Relaxed structures: Ga(010) on Ta2O5(111) (B-type pentoxide structure)

The metal film is strained to fit the substrate, and the learned potential PET-MAD placed it. DFT then relaxed the substrate's upper half and the film's two nearest planes, with the rest of the film rigid.

The interface (60 Ga, 60 O and 24 Ta atoms), relaxed in r2SCAN+rVV10:
144
Lattice="6.3819 7.3254 0 -7.2874 7.3254 0 0 0 31.2912" pbc="T T F"
O -4.645 8.37 5.5
O 2.19 8.37 5.5
O -6.774 6.979 5.936
O 0.061 6.979 5.936
O -4.421 4.797 5.952
O 2.413 4.797 5.952
O 0.587 2.85 6.247
O 0.134 10.175 6.247
O -2.36 2.781 6.409
Ta -4.764 6.576 6.381
Ta 2.071 6.576 6.381
Ta -4.797 9.995 6.421
Ta 2.038 9.995 6.421
O -2.813 10.106 6.409
O -2.901 6.971 7.013
O 3.934 6.97 7.013
O -1.029 4.953 7.202
O -1.481 12.278 7.202
Ta -1.045 6.835 7.433
Ta 5.79 6.835 7.433
Ta -0.874 3.128 7.468
Ta -1.327 10.454 7.468
O -5.647 6.394 7.989
O 1.188 6.394 7.989
O -4.906 9.376 8.139
O 1.929 9.375 8.139
O -0.198 1.28 8.318
O -0.65 8.605 8.318
O 0.588 3.772 9.036
O 0.135 11.097 9.036
O -1.99 3.111 9.109
O -2.442 10.436 9.109
O -1.056 6.126 9.492
O -1.509 13.452 9.492
Ta 1.219 1.891 9.84
O -3.92 5.445 9.83
O 2.915 5.445 9.83
Ta 1.007 5.528 9.813
Ta 0.767 9.217 9.84
Ta 0.554 12.854 9.813
O -5.733 7.46 10.263
O 1.102 7.46 10.263
O -2.856 8.037 10.404
O 3.978 8.036 10.404
Ta -2.282 2.646 10.831
Ta -2.499 6.277 10.812
Ta 4.341 6.28 10.785
O -4.652 10.006 10.835
Ta -2.725 9.964 10.835
O 2.176 10.017 10.841
O -0.267 2.095 11.116
O -0.71 9.431 11.119
O 0.158 12.348 11.549
O 0.633 5.041 11.561
O -1.915 4.393 11.653
O -2.399 11.735 11.664
O -1.155 6.882 12.332
O 5.66 6.872 12.315
O -3.739 6.18 12.401
O 3.061 6.325 12.374
O -2.713 9.144 12.85
O 4.077 9.128 12.858
Ta -0.287 1.282 13.204
Ta -0.512 5.003 13.189
O -5.696 8.563 13.215
Ta -0.724 8.613 13.239
Ta -0.971 12.335 13.168
O 1.165 8.563 13.25
O -0.276 3.211 13.594
O -0.692 10.56 13.607
O 2.745 3.727 13.79
Ta 2.872 5.635 14.014
Ta -3.963 5.694 14.139
Ta -4.152 9.215 14.071
Ta 2.706 9.199 14.13
O 2.303 11.004 14.14
O 0.447 13.071 14.136
O 0.899 5.655 14.222
O -2.004 5.345 14.441
O -2.486 12.664 14.454
O -0.577 0.801 14.928
O -3.877 7.457 14.866
O 2.768 7.316 15.023
O -0.945 8.124 14.964
Ga 1.169 3.373 16.468
Ga -3.6 9.962 16.647
Ga 0.405 11.426 16.583
Ga -2.113 12.194 16.582
Ga -1.973 5.436 16.67
Ga 3.494 9.427 16.739
Ga -0.33 1.207 16.795
Ga -0.613 7.681 16.809
Ga 2.059 7.188 16.954
Ga -4.443 6.046 17.242
Ga -1.032 3.378 18.145
Ga 2.922 4.789 18.081
Ga 1.101 9.322 18.137
Ga 0.393 5.514 18.176
Ga 4.298 7.119 18.21
Ga -2.829 7.808 18.204
Ga -5.335 8.594 18.196
Ga -1.406 9.992 18.202
Ga -0.481 13.664 18.173
Ga -3.577 3.885 18.445
Ga 1.651 2.023 20.592
Ga -0.895 2.74 20.592
Ga 3.116 4.205 20.592
Ga -3.998 4.953 20.592
Ga 0.013 6.418 20.592
Ga -2.533 7.136 20.592
Ga 4.023 7.883 20.592
Ga 1.477 8.601 20.592
Ga -1.626 10.813 20.592
Ga -0.162 12.996 20.592
Ga -0.075 0.543 22.017
Ga 0.832 4.22 22.017
Ga -1.714 4.938 22.017
Ga 4.842 5.685 22.017
Ga 2.296 6.403 22.017
Ga -4.817 7.15 22.017
Ga -0.807 8.616 22.017
Ga -3.353 9.333 22.017
Ga 3.204 10.081 22.017
Ga 0.658 10.798 22.017
Ga -0.354 1.29 24.374
Ga 1.11 3.473 24.374
Ga -1.993 5.685 24.374
Ga -4.538 6.403 24.374
Ga 2.018 7.15 24.374
Ga -0.528 7.868 24.374
Ga 3.482 9.333 24.374
Ga -3.631 10.081 24.374
Ga 0.379 11.546 24.374
Ga -2.167 12.263 24.374
Ga -1.173 3.488 25.799
Ga -3.719 4.205 25.799
Ga 2.837 4.953 25.799
Ga 0.291 5.671 25.799
Ga 4.301 7.136 25.799
Ga -2.812 7.883 25.799
Ga -5.358 8.601 25.799
Ga 1.198 9.348 25.799
Ga -1.347 10.066 25.799
Ga -0.44 13.743 25.799

The substrate's slab alone (60 O and 24 Ta atoms), relaxed in r2SCAN+rVV10:
84
Lattice="6.3819 7.3254 0 -7.2874 7.3254 0 0 0 31.2912" pbc="T T F"
O -4.645 8.37 5.5
O 2.19 8.37 5.5
O -6.774 6.979 5.936
O 0.061 6.979 5.936
O -4.421 4.797 5.952
O 2.413 4.797 5.952
O 0.587 2.85 6.247
O 0.134 10.175 6.247
O -2.36 2.781 6.409
Ta -4.764 6.576 6.381
Ta 2.071 6.576 6.381
Ta -4.797 9.995 6.421
Ta 2.038 9.995 6.421
O -2.813 10.106 6.409
O -2.901 6.971 7.013
O 3.934 6.97 7.013
O -1.029 4.953 7.202
O -1.481 12.278 7.202
Ta -1.045 6.835 7.433
Ta 5.79 6.835 7.433
Ta -0.874 3.128 7.468
Ta -1.327 10.454 7.468
O -5.647 6.394 7.989
O 1.188 6.394 7.989
O -4.906 9.376 8.139
O 1.929 9.375 8.139
O -0.198 1.28 8.318
O -0.65 8.605 8.318
O 0.588 3.772 9.036
O 0.135 11.097 9.036
O -1.99 3.111 9.109
O -2.442 10.436 9.109
O -1.056 6.126 9.492
O -1.509 13.452 9.492
Ta 1.219 1.891 9.84
O -3.92 5.445 9.83
O 2.915 5.445 9.83
Ta 1.007 5.528 9.813
Ta 0.767 9.217 9.84
Ta 0.554 12.854 9.813
O -5.733 7.46 10.263
O 1.102 7.46 10.263
O -2.856 8.037 10.404
O 3.978 8.036 10.404
Ta -2.269 2.664 10.826
Ta -2.485 6.279 10.81
Ta 4.35 6.279 10.811
O -4.656 10.023 10.835
Ta -2.722 9.99 10.826
O 2.178 10.023 10.835
O -0.277 2.119 11.064
O -0.73 9.444 11.064
O 0.638 5.052 11.563
O 0.187 12.377 11.563
O -1.92 4.396 11.655
O -2.37 11.721 11.654
O -1.158 6.858 12.308
O 5.678 6.858 12.307
O -3.744 6.139 12.486
O 3.091 6.134 12.486
O -2.786 9.118 12.823
O 4.048 9.115 12.822
O -5.633 8.599 13.117
O 1.203 8.594 13.114
Ta -0.31 1.282 13.23
Ta -0.459 5.017 13.223
Ta -0.761 8.607 13.229
Ta -0.91 12.342 13.223
O -0.263 3.218 13.562
O -0.713 10.543 13.562
Ta -4.161 9.071 14.074
Ta 2.673 9.065 14.072
Ta -3.853 5.639 14.208
Ta 2.982 5.633 14.208
O 1 5.574 14.254
O 0.548 12.9 14.255
O -1.984 5.325 14.395
O -2.433 12.649 14.393
O 2.884 3.534 14.566
O 2.431 10.853 14.56
O -0.594 0.812 14.873
O -1.043 8.136 14.873
O -3.914 7.43 15.028
O 2.92 7.422 15.028

The strained film alone (60 Ga atoms), relaxed in r2SCAN+rVV10:
60
Lattice="6.3819 7.3254 0 -7.2874 7.3254 0 0 0 31.2912" pbc="T T F"
Ga 1.103 3.415 16.191
Ga 0.347 11.539 16.243
Ga -1.953 5.466 16.312
Ga 3.524 9.385 16.253
Ga -3.646 10.054 16.436
Ga -2.181 12.215 16.499
Ga -0.362 1.293 16.754
Ga -4.432 6.125 17.32
Ga 2.042 7.337 17.444
Ga -0.578 7.591 17.404
Ga 2.927 4.793 18.117
Ga -5.425 8.711 18.131
Ga -0.451 13.608 18.127
Ga -1.091 3.354 18.17
Ga 4.437 7.099 18.208
Ga -2.95 7.998 18.215
Ga 1.033 9.593 18.19
Ga -1.462 10.207 18.151
Ga -3.517 3.966 18.276
Ga 0.413 5.363 18.253
Ga 1.651 2.023 20.592
Ga -0.895 2.74 20.592
Ga 3.116 4.205 20.592
Ga -3.998 4.953 20.592
Ga 0.013 6.418 20.592
Ga -2.533 7.136 20.592
Ga 4.023 7.883 20.592
Ga 1.477 8.601 20.592
Ga -1.626 10.813 20.592
Ga -0.162 12.996 20.592
Ga -0.075 0.543 22.017
Ga 0.832 4.22 22.017
Ga -1.714 4.938 22.017
Ga 4.842 5.685 22.017
Ga 2.296 6.403 22.017
Ga -4.817 7.15 22.017
Ga -0.807 8.616 22.017
Ga -3.353 9.333 22.017
Ga 3.204 10.081 22.017
Ga 0.658 10.798 22.017
Ga -0.354 1.29 24.374
Ga 1.11 3.473 24.374
Ga -1.993 5.685 24.374
Ga -4.538 6.403 24.374
Ga 2.018 7.15 24.374
Ga -0.528 7.868 24.374
Ga 3.482 9.333 24.374
Ga -3.631 10.081 24.374
Ga 0.379 11.546 24.374
Ga -2.167 12.263 24.374
Ga -1.173 3.488 25.799
Ga -3.719 4.205 25.799
Ga 2.837 4.953 25.799
Ga 0.291 5.671 25.799
Ga 4.301 7.136 25.799
Ga -2.812 7.883 25.799
Ga -5.358 8.601 25.799
Ga 1.198 9.348 25.799
Ga -1.347 10.066 25.799
Ga -0.44 13.743 25.799

The substrate's slab alone (60 O and 24 Ta atoms), relaxed in r2SCAN+rVV10:
84
Lattice="6.3819 7.3254 0 -7.2874 7.3254 0 0 0 31.2912" pbc="T T F"
O -4.645 8.37 5.5
O 2.19 8.37 5.5
O -6.774 6.979 5.936
O 0.061 6.979 5.936
O -4.421 4.797 5.952
O 2.413 4.797 5.952
O 0.587 2.85 6.247
O 0.134 10.175 6.247
O -2.36 2.781 6.409
Ta -4.764 6.576 6.381
Ta 2.071 6.576 6.381
Ta -4.797 9.995 6.421
Ta 2.038 9.995 6.421
O -2.813 10.106 6.409
O -2.901 6.971 7.013
O 3.934 6.97 7.013
O -1.029 4.953 7.202
O -1.481 12.278 7.202
Ta -1.045 6.835 7.433
Ta 5.79 6.835 7.433
Ta -0.874 3.128 7.468
Ta -1.327 10.454 7.468
O -5.647 6.394 7.989
O 1.188 6.394 7.989
O -4.906 9.376 8.139
O 1.929 9.375 8.139
O -0.198 1.28 8.318
O -0.65 8.605 8.318
O 0.588 3.772 9.036
O 0.135 11.097 9.036
O -1.99 3.111 9.109
O -2.442 10.436 9.109
O -1.056 6.126 9.492
O -1.509 13.452 9.492
Ta 1.219 1.891 9.84
O -3.92 5.445 9.83
O 2.915 5.445 9.83
Ta 1.007 5.528 9.813
Ta 0.767 9.217 9.84
Ta 0.554 12.854 9.813
O -5.733 7.46 10.263
O 1.102 7.46 10.263
O -2.856 8.037 10.404
O 3.978 8.036 10.404
Ta -2.306 2.683 10.839
Ta -2.499 6.288 10.827
Ta 4.335 6.288 10.827
Ta -2.759 10.008 10.839
O -4.685 10.059 10.811
O 2.149 10.059 10.811
O -0.258 2.06 11.168
O -0.711 9.385 11.168
O -1.886 4.407 11.632
O 0.685 5.067 11.561
O -2.339 11.733 11.632
O 0.232 12.392 11.561
O -1.101 6.898 12.345
O 5.734 6.898 12.345
O -3.676 6.123 12.532
O 3.158 6.123 12.532
O -2.946 9.121 12.663
O 3.889 9.121 12.663
Ta -0.262 1.354 13.222
Ta -0.414 5.06 13.211
Ta -0.714 8.679 13.222
Ta -0.867 12.385 13.211
O -0.267 3.235 13.466
O -0.72 10.56 13.466
O -5.693 8.538 13.639
O 1.142 8.538 13.639
Ta -3.783 5.515 14.248
Ta 3.052 5.515 14.248
O 1.064 5.409 14.27
Ta -3.83 8.933 14.268
Ta 3.004 8.933 14.268
O 0.611 12.735 14.27
O -1.88 5.336 14.426
O -2.333 12.661 14.426
O -1.816 8.53 14.716
O 5.018 8.53 14.716
O -4.167 10.711 14.707
O 2.668 10.711 14.707
O -3.941 7.147 15.161
O 2.893 7.147 15.161

The strained film alone (60 Ga atoms), relaxed in r2SCAN+rVV10:
60
Lattice="6.3819 7.3254 0 -7.2874 7.3254 0 0 0 31.2912" pbc="T T F"
Ga 1.793 3.157 17.02
Ga -0.742 3.854 17.027
Ga 3.269 5.319 17.027
Ga -3.856 6.087 17.02
Ga -6.39 6.784 17.027
Ga 0.155 7.552 17.02
Ga -2.38 8.249 17.027
Ga 4.165 9.017 17.02
Ga 1.63 9.715 17.027
Ga -1.484 11.947 17.02
Ga 0.07 1.683 18.562
Ga -3.024 3.859 18.559
Ga 0.987 5.324 18.559
Ga -1.568 6.078 18.562
Ga 4.997 6.789 18.559
Ga 2.442 7.543 18.562
Ga -4.662 8.254 18.559
Ga -0.652 9.719 18.559
Ga -3.207 10.473 18.562
Ga 0.803 11.938 18.562
Ga -0.207 2.415 20.993
Ga -2.753 3.133 20.993
Ga 1.257 4.598 20.993
Ga 5.268 6.063 20.993
Ga -1.846 6.81 20.993
Ga -4.391 7.528 20.993
Ga 2.165 8.276 20.993
Ga -0.381 8.993 20.993
Ga -3.484 11.206 20.993
Ga 0.526 12.671 20.993
Ga 2.077 2.4 22.418
Ga -1.026 4.613 22.418
Ga -3.572 5.331 22.418
Ga 2.984 6.078 22.418
Ga 0.438 6.796 22.418
Ga -6.675 7.543 22.418
Ga 4.448 8.261 22.418
Ga -2.665 9.008 22.418
Ga 1.345 10.473 22.418
Ga -1.201 11.191 22.418
Ga 1.798 3.148 24.775
Ga -0.748 3.865 24.775
Ga 3.263 5.331 24.775
Ga -3.851 6.078 24.775
Ga -6.397 6.796 24.775
Ga 0.159 7.543 24.775
Ga -2.386 8.261 24.775
Ga 4.17 9.008 24.775
Ga 1.624 9.726 24.775
Ga -1.479 11.938 24.775
Ga 0.072 1.668 26.2
Ga -3.032 3.88 26.2
Ga 0.979 5.345 26.2
Ga -1.567 6.063 26.2
Ga 4.989 6.81 26.2
Ga 2.443 7.528 26.2
Ga -4.67 8.275 26.2
Ga -0.66 9.741 26.2
Ga -3.206 10.458 26.2
Ga 0.805 11.923 26.2
